Relaxed surfaces of Ta4Sn3O13 (R3)

Miller indices refer to the conventional cell with roughly a = 7.5 Å, c = 18.5 Å. A slab's termination, or an adsorbate's site, needn't be the most stable one. Unless it was free, the lattice is the bulk crystal's, which may come from another functional.

A (0001) slab (26 O, 6 Sn and 8 Ta atoms), relaxed in r2SCAN with the first 17 atoms held:
40
Lattice="7.464 0 0 -3.732 6.464 0 0 0 25.743" pbc="T T F"
O -1.368 3.514 11.334
O 1.373 3.522 11.334
O -0.005 5.892 11.334
Ta -0.006 2.174 11.528
Ta -1.847 5.382 11.528
Ta 1.853 5.372 11.528
O 1.379 0.789 12.116
O 6.091 0.8 12.116
O 3.725 4.875 12.116
O 0.066 2.638 13.627
O -1.48 5.088 13.627
O 1.415 5.202 13.627
Sn 5.642 0.941 14.264
Sn 1.726 1.107 14.264
Sn 3.828 4.416 14.264
O 0 0 14.712
Ta 0 4.309 14.684
O 5.94 0.734 7.508
O 1.397 0.953 7.508
O 3.859 4.777 7.508
Ta 0 0 8.328
Sn 4.137 0.111 8.34
Sn 1.759 2.826 8.34
Sn 5.3 3.528 8.34
O 3.732 2.155 8.745
O 0.151 1.601 9.749
O -2.421 5.533 9.749
O 2.27 5.794 9.749
O -1.407 3.515 15.888
O 1.392 3.488 15.888
O 0.015 5.925 15.888
Ta -1.813 3.27 17.702
Ta 1.806 3.259 17.702
Ta 0.006 6.399 17.702
O 2.408 1.389 17.842
O 5.057 1.391 17.842
O 3.731 3.684 17.842
O -0.002 2.768 18.253
O -1.333 5.082 18.253
O 1.336 5.078 18.253

A (10-11) slab (26 O, 6 Sn and 8 Ta atoms), relaxed in r2SCAN with the first 17 atoms held:
40
Lattice="7.464 0 0 -3.732 6.5416 0 0 0 28.1623" pbc="T T F"
O 2.364 3.637 12.246
O 5.105 3.635 12.239
O 3.798 6.091 12.318
Ta 3.726 4.262 13.448
Sn 1.726 0.655 13.553
Sn 5.642 0.71 13.71
O 0 1.443 14.451
O 3.757 2.772 14.609
O -2.353 5.274 14.562
O 2.359 5.27 14.551
O 5.147 0.834 16.001
O 2.252 0.871 16.108
O -0.005 4.983 16.105
Sn 0.096 1.695 16.533
Ta 3.732 2.126 16.495
Ta -1.847 5.334 16.522
Ta 1.853 5.337 16.531
Sn -1.819 5.072 7.642
Sn 1.827 5.091 7.661
O 0 5.809 8.352
O -1.587 3.26 8.479
O 1.589 3.27 8.478
O -2.359 5.353 9.804
O 2.296 5.35 9.868
O 3.724 2.765 10.12
Ta 1.87 3.174 10.355
Ta 5.587 3.164 10.356
O 1.295 1.378 10.541
O 6.141 1.366 10.527
Sn 0.019 6.094 10.454
Ta 3.728 6.494 10.546
O -0.008 3.94 10.7
O 2.346 3.54 16.714
O 5.091 3.553 16.74
O 3.721 6.067 16.749
O 3.755 1.71 18.363
O -1.504 5.708 18.388
O 1.499 5.695 18.386
Ta -0.001 6.538 19.205
O 3.723 0.004 20.929

A (10-14) slab (39 O, 9 Sn and 12 Ta atoms), relaxed in r2SCAN with the first 24 atoms held:
60
Lattice="7.464 0 0 0 10.6034 0 0 0 26.2233" pbc="T T F"
O 2.362 6.78 11.243
O 1.373 9.48 11.215
O 6.096 9.487 11.22
O 5.078 6.815 11.268
Ta 7.458 0.086 11.844
Ta 3.732 5.443 11.799
O 5.147 4.101 12.139
Sn 0.096 5.112 12.078
O 6.091 1.545 12.165
O 1.379 1.555 12.172
O 2.252 4.194 12.205
O 3.727 2.205 13.6
O 7.457 3.487 13.557
O 3.798 6.185 13.632
Ta 1.885 2.732 13.74
Ta 5.585 2.74 13.746
O 0.025 10.139 13.65
Sn 5.458 7.801 14.005
Sn 1.91 7.936 14.102
O 3.732 8.962 14.286
O 6.093 1.43 15.008
O 1.346 1.465 15.033
O 2.364 4.138 14.985
O 5.105 4.131 14.981
O 3.735 4.672 6.893
O 0.022 1.012 6.963
Ta 3.734 5.714 8.283
Sn 3.733 10.449 8.334
Ta 0.007 10.521 8.296
O 2.25 6.87 8.444
O 5.213 6.879 8.448
O 1.659 9.564 8.38
O 5.803 9.586 8.395
O 7.46 7.716 9.749
O 3.73 8.905 9.767
O 0.049 1.008 9.869
O 3.751 4.729 9.923
Ta 1.857 8.076 9.953
Ta 5.599 8.079 9.954
Sn 1.731 2.579 10.304
Sn 5.634 2.685 10.381
O 7.462 3.713 10.519
Ta 0.017 0.12 15.702
Ta 3.731 5.213 15.701
Sn 3.858 10.428 15.831
O 1.482 9.401 15.877
O 2.336 6.759 16.006
O 5.19 6.759 15.97
O 5.931 9.452 15.969
O 0.004 0.894 17.375
O 3.758 4.688 17.412
Ta 5.581 7.866 17.442
Ta 1.951 7.872 17.505
O 3.781 8.799 17.504
O 0.007 8.079 17.707
Sn 0.505 2.856 18.043
O 6.231 3.61 18.447
O 5.325 6.654 18.74
O 2.253 6.852 18.869
Sn 4.705 4.647 19.314

A (11-20) slab (39 O, 9 Sn and 12 Ta atoms), relaxed in r2SCAN with the first 24 atoms held:
60
Lattice="7.5313 0 0 0.1341 10.6025 0 0 0 27.1119" pbc="T T F"
Sn 1.654 7.685 11.562
Sn 5.257 2.52 11.746
Ta 1.849 2.622 11.689
Ta 5.688 7.915 11.722
O 7.241 9.357 12.088
O 0.571 1.328 12.198
O 3.415 1.407 12.196
O 4.46 9.336 12.2
O 5.705 0.764 13.634
O 2.048 3.366 13.562
O 5.086 3.548 13.568
O 5.821 7.386 13.564
O 2.038 10.019 13.593
Ta 3.852 10.546 13.562
Ta 7.663 10.601 13.568
Sn 3.547 4.972 13.665
O 0.546 1.363 14.914
O 3.409 1.416 14.948
O 4.465 9.329 14.941
O 7.306 9.264 14.983
Sn 5.352 2.384 15.294
Ta 5.682 7.923 15.421
Ta 1.855 2.613 15.454
Sn 1.559 7.822 15.478
O 2.023 1.822 6.872
Sn 1.836 7.774 8.114
Ta 2 2.873 8.254
O 0.474 3.964 8.344
O 0.091 6.698 8.314
O 3.435 4.152 8.394
O 5.714 4.981 9.598
Ta 7.557 5.397 9.615
O 2.202 6.213 9.733
O 1.363 8.849 9.83
O 2.121 1.909 9.884
Sn 7.236 10.156 9.903
Ta 3.861 5.197 9.954
O 5.876 8.657 9.975
O 0.854 4.076 11.003
O 4.379 6.613 11.188
O 7.304 6.648 11.176
O 3.55 3.949 11.305
O 3.555 3.958 15.798
O 4.434 6.564 15.917
O 7.324 6.665 15.975
O 0.889 4.089 16.147
O 2.059 1.858 17.241
Ta 3.9 5.165 17.193
O 5.893 8.693 17.152
O 1.372 8.886 17.288
Sn 7.25 10.173 17.32
Ta 7.598 5.426 17.539
O 2.299 6.195 17.49
O 5.756 5.034 17.601
O 3.507 4.019 18.693
O 0.529 3.995 18.813
O 0.155 6.745 18.82
Ta 2.005 2.834 18.87
Sn 1.921 7.797 18.991
O 2.007 1.779 20.249
